Relaxed point defects in Ir2As3Sb3 (R-3)

Each is one defect in a periodic cell, named by the atoms that it adds and removes. Nearby atoms may have rearranged, and its site needn't be the most stable one. Unless it was free, the lattice is the bulk crystal's, which may come from another functional.

Sb in place of one As atom (As47Ir32Sb49, charge -2), relaxed in r2SCAN+rVV10:
128
Lattice="0 0 -15.4075 0 -14.5298 -5.1358 -12.5832 7.2649 -5.1358" pbc="T T T"
Ir -12.568 -3.616 -24.333
As -11.395 -5.453 -23.155
As -8.436 -8.552 -22.151
Sb -9.383 -4.36 -21.57
Sb -5.033 -9.108 -20.6
Sb -11.681 -1.971 -20.584
Sb -11.331 1.778 -20.581
Sb -10.412 -7.462 -20.519
Sb -2.195 -12.19 -19.531
Sb -7.201 -6.654 -19.542
Sb -8.484 -1.321 -19.514
Ir -6.293 -10.891 -19.172
Ir -3.168 -5.469 -19.167
Ir -9.461 -5.424 -19.192
Ir -6.275 0.003 -19.188
Ir -9.448 5.419 -19.193
As -3.11 -7.935 -18.958
As -11.619 -4.229 -18.958
As -9.41 2.954 -18.947
As -7.258 -8.954 -17.955
As -5.324 -5.545 -18.022
As -8.454 -3.503 -18.007
As -5.109 -1.831 -18.017
As -11.618 5.329 -18.011
As -4.147 -11.01 -17.945
As -10.443 -0.124 -17.931
As -0.972 -10.286 -17.021
As -9.464 -6.585 -17.015
As -2.14 -4.912 -17.011
As -7.266 0.603 -17.009
Ir 0.001 -14.518 -16.802
Ir -3.128 -9.095 -16.772
Ir -9.425 -9.046 -16.766
Ir -6.294 -3.626 -16.788
Ir -9.424 1.797 -16.764
Sb -5.379 -7.844 -16.444
Sb -10.418 -2.31 -16.421
Sb -3.094 -0.724 -16.448
Sb -11.684 3.03 -16.41
Sb -11.317 -5.505 -15.454
Sb -5.384 1.671 -15.459
Sb -0.915 -12.546 -15.385
Sb -2.173 -7.057 -15.448
Sb -7.548 -5.41 -15.379
Sb -4.118 -3.826 -15.379
Sb -7.197 -1.649 -15.374
Sb -8.465 3.836 -15.449
Sb -3.201 -10.168 -14.394
Sb -8.479 -8.582 -14.387
Sb -0.915 -3.048 -14.388
Sb -9.508 0.726 -14.387
Ir -6.274 -7.261 -14.064
Ir -9.428 -1.858 -14.052
Ir -3.164 -1.782 -14.065
Ir -0.007 -7.265 -14.027
Ir -12.548 3.697 -14.047
As -4.165 -5.982 -13.83
As -9.396 -4.325 -13.814
As -5.318 -0.585 -13.82
As -10.43 4.928 -13.81
As -5.125 -9.111 -12.902
As -2.151 0.143 -12.895
As -1.191 -9.067 -12.8
As -10.429 -7.398 -12.81
As -0.984 -5.341 -12.793
As -11.567 -1.99 -12.846
As -11.355 1.844 -12.844
As -7.477 1.829 -12.813
As -2.15 -12.187 -11.876
As -7.253 -6.68 -11.867
As -3.193 -2.937 -11.891
As -8.427 -1.283 -11.863
Ir -3.177 -5.389 -11.665
Ir -0.024 -10.925 -11.642
Ir -9.413 -5.482 -11.631
Ir -12.473 -0.011 -11.624
Ir -6.308 -0.009 -11.632
Sb -3.134 -7.998 -11.338
Sb -11.667 -4.26 -11.278
Sb -4.109 1.325 -11.306
Sb -9.353 2.916 -11.28
Sb -5.381 -5.603 -10.306
Sb -8.462 -3.44 -10.316
Sb -5.033 -1.86 -10.304
Sb -11.672 5.263 -10.309
Sb -4.152 -11.136 -10.25
Sb -7.175 -8.92 -10.215
Sb -1.257 -1.755 -10.242
Sb -10.375 -0.207 -10.189
Sb -0.904 -10.385 -9.256
Sb -2.252 -4.832 -9.254
Sb -7.201 0.587 -9.254
Sb -9.483 -6.537 -9.248
Ir -3.186 -9.136 -8.981
Ir -6.307 -3.628 -8.893
Ir -9.44 1.842 -8.905
Ir -3.154 1.783 -8.925
Ir -12.581 7.249 -8.9
As -5.261 -7.847 -8.652
Sb -1.297 -7.311 -8.682
As -10.436 -2.364 -8.67
As -3.117 -0.686 -8.675
As -11.64 3.003 -8.695
As -7.474 -5.435 -7.664
As -7.27 -1.703 -7.671
As -5.324 1.701 -7.745
As -8.454 3.768 -7.738
As -0.96 -12.638 -7.649
As -4.214 -3.779 -7.569
As -3.178 -10.181 -6.773
As -0.978 -3.038 -6.736
As -9.473 0.683 -6.729
Ir -3.141 -12.675 -6.5
Ir -6.346 -7.272 -6.492
Ir -9.436 -1.787 -6.487
Ir -3.134 -1.832 -6.491
Ir -6.305 3.621 -6.531
Sb -4.011 -6.044 -6.218
Sb -5.383 -0.586 -6.161
Sb -10.405 4.95 -6.166
Sb -0.955 -5.337 -5.154
Sb -2.167 0.192 -5.179
Sb -1.256 -9 -5.144
Sb -7.557 1.856 -5.097
Sb -3.221 -2.92 -4.126
As -4.151 1.264 -3.546
As -1.196 -1.816 -2.55
Ir -0.029 -3.643 -1.363

One interstitial Sb atom (As48Ir32Sb49, charge -3), relaxed in r2SCAN+rVV10:
129
Lattice="0 0 -15.4075 0 -14.5298 -5.1358 -12.5832 7.2649 -5.1358" pbc="T T T"
Ir -12.56 -3.624 -24.331
As -11.376 -5.459 -23.141
As -8.44 -8.547 -22.142
Sb -9.277 -4.336 -21.538
Sb -5.042 -9.112 -20.583
Sb -11.662 -1.977 -20.579
Sb -11.325 1.768 -20.577
Sb -10.412 -7.454 -20.503
Sb -7.17 -6.549 -19.558
Sb -8.381 -1.413 -19.557
Sb -2.177 -12.217 -19.52
Ir -3.136 -5.498 -19.165
Ir -9.484 -5.431 -19.165
Ir -6.253 0.033 -19.164
Ir -9.45 5.406 -19.187
As -3.11 -7.951 -18.945
As -11.62 -4.227 -18.94
As -9.401 2.941 -18.946
As -7.26 -8.951 -17.952
As -5.318 -5.579 -17.976
As -8.463 -3.501 -17.978
As -5.09 -1.818 -17.978
As -11.613 5.334 -18.008
As -4.136 -11.026 -17.942
As -10.416 -0.144 -17.947
As -0.958 -10.305 -17.007
As -9.476 -6.588 -17.002
As -2.14 -4.911 -17.001
As -7.264 0.599 -17.001
Ir -9.437 -9.055 -16.755
Ir -3.116 -9.115 -16.765
Ir -9.421 1.8 -16.756
Ir -12.58 7.257 -16.789
Ir -6.29 -3.632 -16.749
Sb -5.386 -7.892 -16.413
Sb -10.433 -2.284 -16.415
Sb -3.06 -0.721 -16.414
Sb -11.665 3.042 -16.432
Sb -2.168 -7.071 -15.452
Sb -11.332 -5.487 -15.452
Sb -0.903 -12.557 -15.374
Sb -7.556 -5.415 -15.363
Sb -4.114 -3.833 -15.361
Sb -7.207 -1.647 -15.365
Sb -5.377 1.657 -15.449
Sb -8.453 3.836 -15.445
Sb -3.203 -10.172 -14.387
Sb -8.476 -8.59 -14.382
Sb -0.91 -3.05 -14.381
Sb -9.488 0.739 -14.38
Ir -12.538 3.639 -14.053
Ir -6.275 -7.262 -14.038
Ir -0.009 -7.272 -14.026
Ir -9.448 -1.83 -14.038
Ir -3.153 -1.801 -14.035
Ir -6.285 3.629 -14.026
As -4.152 -5.995 -13.815
As -9.41 -4.303 -13.818
As -5.312 -0.598 -13.815
As -10.432 4.918 -13.812
As -5.113 -9.1 -12.872
As -11.616 -1.919 -12.869
As -2.147 0.126 -12.871
As -11.389 1.805 -12.871
As -1.196 -9.071 -12.807
As -10.437 -7.39 -12.807
As -0.969 -5.347 -12.809
As -7.471 1.834 -12.807
As -2.153 -12.184 -11.867
As -7.271 -6.669 -11.865
As -3.174 -2.962 -11.861
As -8.433 -1.27 -11.864
Ir -12.575 0.007 -11.653
Ir -0.046 -10.905 -11.625
Ir -9.429 -5.465 -11.643
Ir -3.137 -5.434 -11.641
Ir -6.309 -0.004 -11.641
Sb -3.096 -8.004 -11.299
Sb -11.673 -4.217 -11.299
Sb -4.109 1.324 -11.297
Sb -9.38 2.907 -11.292
Sb -5.378 -5.618 -10.314
Sb -8.469 -3.432 -10.318
Sb -5.029 -1.851 -10.316
Sb -11.682 5.291 -10.305
Sb -4.131 -11.102 -10.235
Sb -7.207 -8.923 -10.23
Sb -1.252 -1.779 -10.227
Sb -10.417 -0.194 -10.227
Sb -9.52 -6.544 -9.265
Sb -2.153 -4.979 -9.264
Sb -7.199 0.624 -9.267
Sb -0.919 -10.309 -9.246
Ir -0.003 -14.523 -8.89
Ir -3.164 -9.065 -8.923
Ir -6.295 -3.633 -8.929
Ir -9.468 1.849 -8.914
Ir -3.147 1.789 -8.924
As -5.32 -7.865 -8.679
As -10.445 -2.354 -8.679
As -3.108 -0.677 -8.678
As -11.625 3.039 -8.672
As -0.971 -12.6 -7.671
As -2.165 -7.123 -7.736
As -7.493 -5.444 -7.697
As -4.124 -3.766 -7.698
As -7.266 -1.688 -7.701
As -5.325 1.688 -7.73
As -8.449 3.76 -7.737
As -3.183 -10.207 -6.733
As -0.965 -3.039 -6.738
As -9.474 0.685 -6.734
Ir -3.134 -12.671 -6.491
Ir -6.33 -7.298 -6.516
Ir -9.449 -1.769 -6.515
Ir -3.101 -1.834 -6.515
Ir -6.3 3.635 -6.517
Sb -10.408 4.952 -6.159
Sb -4.193 -5.864 -6.128
Sb -5.411 -0.706 -6.126
Sb -2.172 0.187 -5.175
Sb -1.259 -9.034 -5.102
Sb -0.922 -5.289 -5.099
Sb -6.29 -3.631 -5.134
Sb -7.543 1.846 -5.095
Sb -3.323 -2.933 -4.146
As -4.143 1.282 -3.536
As -1.21 -1.809 -2.541
Ir -0.023 -3.641 -1.348
